Relaxed structures: Im-3m V(100) on Pm-3m CsPbF3(100)

5 cells of V(100) on 2 of CsPbF3(100), with [012] along [011]; the film is strained by +1.9% and +1.9% in the plane and −1.9% along its normal. The learned potential PET-MAD placed the film on the substrate, for up to three pairs of terminations. DFT then relaxed up to 6 Å on each side of the interface, with the rest of the substrate held and the rest of the film rigid, and the same atoms of each slab alone.

The interface (Cs8F24Pb8V40), relaxed in r2SCAN+rVV10:
80
Lattice="4.8015 4.8015 0 -4.8015 4.8015 0 0 0 43.2" pbc="T T F"
F 2.376 2.401 7.072
F 2.376 7.202 7.072
Cs -4.78 4.804 7.236
Cs 0.022 4.804 7.236
F 0.057 2.371 9.258
F -2.455 4.824 9.264
F 2.346 4.824 9.264
F 0.057 7.172 9.258
Pb -2.368 2.416 9.372
Pb -2.368 7.218 9.372
Cs 0 0 11.912
F -2.401 2.401 11.912
F 2.401 2.401 11.912
Cs 0 4.801 11.912
Pb -2.401 2.401 14.313
F 0 2.401 14.313
Pb 2.401 2.401 14.313
F -2.401 4.801 14.313
F 2.401 4.801 14.313
F 0 7.202 14.313
Cs 0 0 16.714
F -2.401 2.401 16.714
F 2.401 2.401 16.714
Cs 0 4.801 16.714
Pb -2.401 2.401 19.114
F 0 2.401 19.114
Pb 2.401 2.401 19.114
F -2.401 4.801 19.114
F 2.401 4.801 19.114
F 0 7.202 19.114
Cs -4.628 4.775 21.296
Cs 0.157 4.794 21.345
F 2.055 2.386 21.53
F 1.909 7.211 21.454
Pb -1.778 2.318 23.932
Pb -1.838 7.095 24.043
F 0.535 3.344 24.136
F -2.763 4.597 24.101
F 3.922 4.776 24.14
F 0.746 6.168 24.142
V 0.378 3.285 26.05
V -2.773 4.456 26.035
V 3.938 4.945 26.059
V 0.873 6.17 26.054
V -1.817 7.105 26.751
V -1.8 2.307 27.154
V 0.976 1.306 27.494
V 2.009 4.328 27.514
V -0.801 5.08 27.488
V 0.22 8.104 27.504
V 0.101 3.25 28.914
V -2.743 4.206 28.912
V 3.955 5.205 28.919
V 1.099 6.158 28.92
V -1.797 7.098 29.171
V -1.8 2.301 30.347
V 1.05 1.327 30.432
V 2.03 4.254 30.436
V -0.826 5.145 30.431
V 0.158 8.075 30.432
V 0.121 3.259 31.84
V -2.76 4.22 31.84
V 3.962 5.18 31.84
V 1.082 6.14 31.84
V -1.799 7.1 31.84
V 1.081 1.337 33.338
V -1.8 2.297 33.338
V 2.042 4.217 33.338
V -0.839 5.178 33.338
V 0.121 8.059 33.338
V 0.121 3.254 34.814
V -2.76 4.214 34.814
V 3.962 5.174 34.814
V 1.081 6.135 34.814
V -1.8 7.095 34.814
V 1.081 1.328 36.102
V -1.8 2.288 36.102
V 2.042 4.209 36.102
V -0.839 5.169 36.102
V 0.121 8.05 36.102

The strained slab of Im-3m V(100) alone (V40), relaxed in r2SCAN+rVV10:
40
Lattice="4.8015 4.8015 0 -4.8015 4.8015 0 0 0 23.04" pbc="T T F"
V 0.124 3.248 6.604
V -2.757 4.208 6.604
V 3.965 5.168 6.604
V 1.084 6.128 6.604
V -1.797 7.089 6.604
V 1.084 1.331 7.846
V -1.796 2.291 7.846
V 2.045 4.212 7.846
V -0.836 5.172 7.846
V 0.124 8.053 7.846
V 0.125 3.254 9.32
V -2.756 4.215 9.32
V 3.966 5.175 9.32
V 1.085 6.135 9.32
V -1.796 7.095 9.32
V 1.087 1.337 10.811
V -1.794 2.297 10.811
V 2.047 4.218 10.811
V -0.834 5.178 10.811
V 0.126 8.059 10.811
V 0.127 3.259 12.224
V -2.753 4.219 12.224
V 3.969 5.179 12.224
V 1.088 6.14 12.224
V -1.793 7.1 12.224
V 1.087 1.336 13.722
V -1.793 2.296 13.722
V 2.048 4.217 13.722
V -0.833 5.177 13.722
V 0.127 8.058 13.722
V 0.127 3.253 15.199
V -2.754 4.214 15.199
V 3.968 5.174 15.199
V 1.087 6.134 15.199
V -1.793 7.095 15.199
V 1.087 1.327 16.487
V -1.793 2.288 16.487
V 2.048 4.208 16.487
V -0.833 5.169 16.487
V 0.127 8.05 16.487

The interface (Cs8F24Pb8V40), relaxed in r2SCAN+rVV10:
80
Lattice="4.8015 4.8015 0 -4.8015 4.8015 0 0 0 43.2" pbc="T T F"
Pb 2.391 2.399 7.073
Pb 2.391 7.2 7.073
F -0.001 2.4 7.483
F -2.412 4.804 7.482
F 2.389 4.804 7.482
F -0.001 7.201 7.483
F 2.397 2.399 9.281
F 2.397 7.201 9.281
Cs -0.006 4.801 9.421
Cs 4.796 4.801 9.421
Pb -2.401 2.401 11.771
F 0 2.401 11.771
Pb 2.401 2.401 11.771
F -2.401 4.801 11.771
F 2.401 4.801 11.771
F 0 7.202 11.771
Cs 0 0 14.172
F -2.401 2.401 14.172
F 2.401 2.401 14.172
Cs 0 4.801 14.172
Pb -2.401 2.401 16.573
F 0 2.401 16.573
Pb 2.401 2.401 16.573
F -2.401 4.801 16.573
F 2.401 4.801 16.573
F 0 7.202 16.573
Cs 0 0 18.973
F -2.401 2.401 18.973
F 2.401 2.401 18.973
Cs 0 4.801 18.973
F -0.039 2.393 20.87
F -2.438 4.865 20.913
F -0.033 7.204 20.941
F 2.357 4.88 20.958
Pb -2.4 2.437 21.28
Pb 2.332 2.415 21.273
Cs 4.688 4.759 23.132
Cs -0.118 4.955 23.146
F -1.171 2.515 23.91
F -2.805 6.512 23.865
V -2.928 6.528 25.841
V -1.173 2.651 25.864
V 2.703 4.604 26.2
V -0.074 5.577 26.238
V 0.77 8.387 26.19
V -0.143 0.814 27.264
V 0.792 3.6 27.294
V -2.088 4.614 27.272
V 1.783 6.546 27.373
V -1.135 7.476 27.352
V 1.727 1.756 28.765
V -1.136 2.712 28.774
V 2.706 4.626 28.835
V 0.787 8.489 28.824
V -0.2 5.568 28.851
V -0.217 0.828 30.267
V 0.741 3.685 30.278
V -2.146 4.658 30.272
V 1.712 6.583 30.305
V -1.188 7.534 30.296
V 1.672 1.797 31.699
V -1.208 2.757 31.699
V 2.633 4.678 31.699
V -0.248 5.638 31.699
V 0.712 8.519 31.699
V -0.248 0.835 33.197
V 0.712 3.715 33.197
V -2.169 4.676 33.197
V 1.672 6.596 33.197
V -1.209 7.556 33.197
V 1.672 1.792 34.674
V -1.209 2.752 34.674
V 2.632 4.672 34.674
V -0.248 5.633 34.674
V 0.712 8.514 34.674
V -0.248 0.826 35.962
V 0.712 3.707 35.962
V -2.169 4.667 35.962
V 1.672 6.588 35.962
V -1.209 7.548 35.962
